Relaxed structures from a DFT study of Ta in place of Al at the 180° domain wall on (21-30) in wurtzite AlN

They can include metastable forms and reference structures, such as a clean host or a free molecule. Learned potentials proposed many of the starting structures, and made any amorphous part.

The defect with the wall at one place (Al107N108Ta, charge +2), relaxed in r2SCAN+rVV10:
216
Lattice="9.9454 0 0 0 8.2116 0 -0.0002 2.931 27.5021" pbc="T T T"
N 2.649 0.241 0.376
N 7.621 0.24 0.376
Al 4.562 0.251 0.379
Al 9.535 0.251 0.378
N 0.161 1.98 0.714
Al 2.076 1.97 0.714
N 5.134 1.981 0.715
Al 7.049 1.97 0.714
N 2.646 5.527 1.398
Al 4.565 5.529 1.4
N 7.618 5.527 1.398
Al 9.538 5.528 1.398
N 0.176 7.276 1.709
Al 2.062 7.271 1.695
N 5.149 7.277 1.71
Al 7.034 7.271 1.696
N 2.66 2.589 2.389
Al 4.549 2.587 2.376
N 7.632 2.589 2.389
Al 9.522 2.587 2.374
N 0.174 4.339 2.725
Al 2.065 4.344 2.71
N 5.147 4.339 2.727
Al 7.037 4.344 2.711
N 2.656 7.866 3.4
Al 4.551 7.868 3.394
N 7.629 7.866 3.401
Al 9.524 7.867 3.392
N 0.17 1.411 3.738
Al 2.067 1.41 3.728
N 5.143 1.413 3.741
Al 7.039 1.41 3.728
N 2.657 4.93 4.417
Al 4.552 4.93 4.406
N 7.629 4.93 4.418
Al 9.524 4.93 4.401
Al 2.068 6.689 4.736
Al 7.04 6.689 4.737
N 0.17 6.688 4.752
N 5.142 6.689 4.755
N 2.656 1.999 5.434
Al 4.552 1.998 5.417
N 7.628 1.999 5.435
Al 9.525 1.997 5.412
Al 2.067 3.757 5.748
Al 7.037 3.756 5.75
N 0.17 3.754 5.765
N 5.142 3.756 5.772
N 2.654 7.277 6.448
Al 4.551 7.277 6.428
N 7.627 7.277 6.45
Al 9.523 7.276 6.423
N 0.168 0.822 6.783
Al 2.065 0.823 6.763
N 5.14 0.824 6.789
Al 7.035 0.822 6.763
Al 4.549 4.346 7.441
Al 9.521 4.346 7.426
N 2.653 4.345 7.462
N 7.626 4.345 7.465
N 0.167 6.099 7.798
Al 2.065 6.102 7.776
N 5.138 6.104 7.804
Al 7.033 6.103 7.777
Al 9.517 1.409 8.445
N 2.649 1.412 8.481
Al 4.546 1.411 8.457
N 7.623 1.411 8.482
N 0.166 3.168 8.804
Al 2.065 3.17 8.783
N 5.135 3.171 8.82
Al 7.026 3.168 8.782
N 2.647 6.689 9.495
Al 4.544 6.692 9.471
N 7.623 6.688 9.499
Al 9.517 6.69 9.456
N 0.164 8.445 9.824
Al 2.064 8.445 9.804
Al 7.023 8.444 9.802
N 5.132 8.451 9.838
Al 9.5 3.793 10.424
N 2.644 3.765 10.504
Al 4.542 3.768 10.481
N 7.618 3.757 10.515
Al 2.063 5.524 10.829
Al 7.019 5.522 10.829
N 0.157 5.518 10.855
N 5.13 5.519 10.852
N 2.643 9.03 11.527
Al 4.543 9.023 11.513
N 7.616 9.04 11.53
Al 9.5 8.986 11.478
N 0.176 2.573 11.817
Al 2.131 2.577 11.82
Al 6.983 2.569 11.797
N 5.107 2.59 11.873
N 2.642 6.111 12.54
Al 4.542 6.111 12.525
N 7.618 6.1 12.548
Al 9.501 6.159 12.496
N 0.156 7.887 12.889
Al 2.064 7.869 12.879
N 5.128 7.863 12.887
Al 7.015 7.865 12.875
N 2.591 3.177 13.562
Al 4.526 3.172 13.564
N 7.618 3.17 13.562
Ta 9.568 3.175 13.571
N 5.115 4.926 13.901
N 0.186 4.998 13.918
Al 2.131 4.972 13.917
Al 6.987 4.985 13.919
N 2.652 8.439 14.581
Al 4.542 8.437 14.591
N 7.625 8.448 14.575
Al 9.499 8.393 14.604
Al 6.989 1.948 14.927
N 0.174 1.953 14.942
Al 2.171 1.973 14.94
N 5.089 1.995 14.896
N 2.644 5.534 15.591
Al 4.561 5.548 15.602
N 7.624 5.529 15.573
Al 9.523 5.58 15.655
N 0.169 7.286 15.934
Al 2.087 7.268 15.945
N 5.133 7.277 15.918
Al 7.037 7.264 15.937
N 2.189 2.586 16.682
Al 5.222 2.602 16.708
N 7.143 2.577 16.658
Al 0.299 2.603 16.773
Al 2.76 4.325 17.047
N 4.669 4.335 17.012
Al 7.706 4.306 17.035
N 9.634 4.323 17.008
Al 0.269 7.879 17.742
N 2.184 7.874 17.699
Al 5.234 7.874 17.725
N 7.156 7.869 17.689
Al 2.775 9.61 18.042
N 4.653 9.623 18.011
Al 7.731 9.613 18.023
N 9.62 9.621 18.02
Al 0.275 4.937 18.717
N 2.162 4.935 18.688
Al 5.25 4.935 18.708
N 7.139 4.932 18.682
Al 2.762 6.69 19.047
N 4.651 6.686 19.025
Al 7.73 6.69 19.041
N 9.621 6.685 19.026
Al 0.272 10.212 19.744
N 2.166 10.212 19.703
Al 5.247 10.214 19.73
N 7.142 10.21 19.695
N 4.653 3.759 20.037
N 9.625 3.758 20.038
Al 2.758 3.757 20.064
Al 7.728 3.755 20.06
Al 0.27 7.274 20.745
N 2.165 7.276 20.718
Al 5.243 7.276 20.741
N 7.138 7.274 20.715
Al 2.755 9.034 21.076
N 4.652 9.034 21.053
Al 7.725 9.033 21.071
N 9.623 9.031 21.058
N 2.163 4.344 21.733
Al 5.24 4.344 21.75
N 7.136 4.343 21.73
Al 0.267 4.344 21.752
Al 2.754 6.102 22.087
N 4.65 6.101 22.07
Al 7.725 6.101 22.085
N 9.622 6.099 22.071
N 7.136 9.622 22.747
Al 0.266 9.621 22.768
N 2.163 9.622 22.75
Al 5.238 9.622 22.765
Al 2.754 3.169 23.096
N 4.65 3.169 23.083
Al 7.726 3.169 23.094
N 9.622 3.168 23.084
Al 0.267 6.688 23.775
N 2.163 6.687 23.764
Al 5.24 6.689 23.774
N 7.136 6.686 23.762
Al 2.755 8.443 24.109
N 4.65 8.445 24.102
Al 7.727 8.443 24.107
N 9.622 8.444 24.103
Al 0.269 3.754 24.79
N 2.159 3.76 24.776
Al 5.242 3.755 24.789
N 7.132 3.76 24.775
Al 2.757 5.512 25.126
N 4.647 5.51 25.114
Al 7.73 5.511 25.125
N 9.619 5.509 25.114
Al 0.272 9.039 25.806
N 2.158 9.034 25.793
Al 5.245 9.04 25.805
N 7.13 9.034 25.792
Al 2.742 10.782 26.102
N 4.661 10.784 26.104
Al 7.714 10.782 26.101
N 9.633 10.783 26.104
Al 0.258 6.129 26.787
N 2.173 6.118 26.788
Al 5.231 6.129 26.787
N 7.145 6.118 26.788
Al 2.745 7.848 27.122
Al 7.717 7.848 27.122
N 4.659 7.859 27.126
N 9.631 7.858 27.126

The defect with the wall at one place (Al107N108Ta, charge +2), relaxed in r2SCAN+rVV10:
216
Lattice="9.9454 0 0 0 8.2116 0 -0.0002 2.931 27.5021" pbc="T T T"
N 2.65 0.24 0.376
N 7.622 0.24 0.376
Al 4.564 0.251 0.379
Al 9.536 0.251 0.378
N 0.163 1.981 0.713
Al 2.078 1.97 0.714
N 5.136 1.981 0.714
Al 7.05 1.97 0.714
N 2.647 5.527 1.397
Al 4.567 5.529 1.4
N 7.62 5.527 1.398
Al 9.539 5.529 1.398
N 0.178 7.276 1.709
Al 2.063 7.271 1.695
N 5.15 7.277 1.71
Al 7.035 7.271 1.696
N 2.661 2.59 2.388
Al 4.55 2.588 2.376
N 7.634 2.59 2.389
Al 9.523 2.587 2.374
N 0.176 4.339 2.725
Al 2.066 4.345 2.71
N 5.148 4.34 2.728
Al 7.038 4.345 2.711
N 2.657 7.866 3.4
Al 4.552 7.868 3.394
N 7.629 7.866 3.401
Al 9.525 7.867 3.392
N 0.171 1.412 3.738
Al 2.068 1.411 3.727
N 5.143 1.413 3.741
Al 7.04 1.411 3.728
N 2.657 4.931 4.417
Al 4.552 4.931 4.406
N 7.63 4.931 4.419
Al 9.525 4.931 4.401
Al 2.069 6.69 4.736
Al 7.04 6.69 4.737
N 0.17 6.688 4.752
N 5.143 6.69 4.755
N 2.656 2 5.433
Al 4.552 1.999 5.416
N 7.628 2 5.434
Al 9.525 1.998 5.411
Al 2.067 3.757 5.748
N 0.17 3.755 5.765
N 5.142 3.757 5.773
Al 7.037 3.757 5.75
N 2.654 7.278 6.448
Al 4.55 7.278 6.428
N 7.627 7.278 6.45
Al 9.523 7.277 6.423
N 0.167 0.823 6.782
Al 2.065 0.824 6.762
N 5.139 0.825 6.788
Al 7.035 0.824 6.763
Al 4.548 4.347 7.441
Al 9.52 4.347 7.425
N 2.653 4.346 7.461
N 7.625 4.346 7.466
N 0.166 6.1 7.798
Al 2.064 6.103 7.775
N 5.137 6.104 7.804
Al 7.032 6.104 7.778
Al 9.516 1.411 8.444
N 2.648 1.414 8.479
Al 4.545 1.413 8.456
N 7.622 1.413 8.482
N 0.164 3.17 8.804
Al 2.064 3.171 8.783
N 5.134 3.172 8.821
Al 7.025 3.17 8.783
N 2.645 6.69 9.495
Al 4.542 6.693 9.471
N 7.622 6.69 9.5
Al 9.515 6.692 9.455
N 0.162 8.447 9.822
Al 2.063 8.447 9.802
Al 7.021 8.446 9.801
N 5.131 8.452 9.836
Al 9.497 3.796 10.423
N 2.643 3.766 10.504
Al 4.541 3.77 10.482
N 7.615 3.759 10.516
Al 2.061 5.526 10.829
Al 7.016 5.525 10.83
N 0.155 5.521 10.856
N 5.127 5.522 10.854
N 2.641 9.031 11.523
Al 4.54 9.023 11.51
N 7.614 9.042 11.528
Al 9.497 8.987 11.475
N 0.175 2.575 11.813
Al 2.131 2.577 11.82
Al 6.982 2.57 11.801
N 5.105 2.589 11.874
N 2.638 6.113 12.542
Al 4.54 6.111 12.529
Al 9.498 6.16 12.499
N 7.614 6.106 12.551
N 0.154 7.891 12.887
Al 2.062 7.873 12.877
N 5.126 7.867 12.885
Al 7.012 7.873 12.877
N 2.581 3.169 13.564
Al 4.525 3.17 13.563
N 7.619 3.17 13.562
Ta 9.567 3.174 13.566
N 5.106 4.927 13.904
N 0.175 4.996 13.917
Al 2.131 4.968 13.913
Al 6.983 4.984 13.913
N 2.648 8.443 14.577
Al 4.542 8.434 14.587
Al 9.498 8.387 14.602
N 7.62 8.454 14.577
N 5.115 1.999 14.916
N 0.185 1.958 14.968
Al 2.129 1.973 14.964
Al 6.987 1.959 14.981
N 2.657 5.518 15.606
Al 4.543 5.525 15.633
N 7.627 5.512 15.592
Al 9.497 5.556 15.695
N 0.162 7.274 15.929
Al 2.088 7.269 15.934
N 5.125 7.27 15.911
Al 7.033 7.266 15.927
N 2.644 2.599 16.608
Al 4.559 2.615 16.625
N 7.626 2.597 16.592
Al 9.527 2.618 16.689
N 0.167 4.341 16.934
N 5.133 4.343 16.935
Al 2.087 4.334 16.959
Al 7.037 4.328 16.954
Al 0.273 7.878 17.734
N 2.182 7.866 17.691
Al 5.232 7.874 17.717
N 7.149 7.857 17.682
N 4.671 9.609 18.027
N 9.631 9.6 18.048
Al 2.758 9.59 18.065
Al 7.71 9.581 18.063
N 2.183 4.938 18.711
Al 5.234 4.942 18.743
N 7.157 4.935 18.705
Al 0.269 4.944 18.755
Al 2.767 6.683 19.042
N 4.651 6.689 19.023
Al 7.735 6.68 19.038
N 9.622 6.687 19.024
Al 0.279 10.21 19.737
N 2.166 10.213 19.707
Al 5.248 10.211 19.723
N 7.137 10.212 19.705
N 4.651 3.752 20.04
N 9.623 3.75 20.041
Al 2.763 3.756 20.058
Al 7.732 3.756 20.055
Al 0.273 7.279 20.744
N 2.168 7.277 20.714
Al 5.246 7.28 20.74
N 7.142 7.277 20.712
Al 2.758 9.033 21.079
N 4.654 9.036 21.055
Al 7.729 9.032 21.078
N 9.626 9.034 21.06
N 2.166 4.342 21.731
N 7.139 4.341 21.73
Al 0.271 4.341 21.756
Al 5.244 4.341 21.753
Al 2.755 6.1 22.084
N 4.653 6.1 22.066
Al 7.727 6.1 22.082
N 9.625 6.098 22.068
Al 0.268 9.62 22.769
N 2.166 9.622 22.751
Al 5.24 9.621 22.766
N 7.138 9.622 22.75
Al 2.756 3.169 23.096
N 4.652 3.169 23.085
Al 7.729 3.169 23.095
N 9.624 3.168 23.086
Al 0.269 6.687 23.773
N 2.166 6.686 23.762
Al 5.242 6.688 23.772
N 7.138 6.686 23.761
Al 2.757 8.442 24.109
N 4.652 8.444 24.102
Al 7.729 8.442 24.108
N 9.625 8.443 24.104
Al 0.271 3.754 24.791
N 2.161 3.759 24.776
Al 5.244 3.754 24.79
N 7.134 3.759 24.776
Al 2.759 5.511 25.125
N 4.649 5.509 25.113
Al 7.732 5.511 25.125
N 9.621 5.509 25.113
Al 0.274 9.039 25.806
N 2.16 9.033 25.793
Al 5.247 9.039 25.806
N 7.132 9.033 25.793
Al 2.744 10.782 26.102
N 4.663 10.783 26.105
Al 7.716 10.781 26.102
N 9.635 10.783 26.105
Al 0.26 6.129 26.787
N 2.175 6.118 26.788
Al 5.232 6.129 26.787
N 7.147 6.117 26.788
Al 2.747 7.848 27.122
Al 7.719 7.848 27.122
N 4.66 7.858 27.127
N 9.633 7.858 27.126
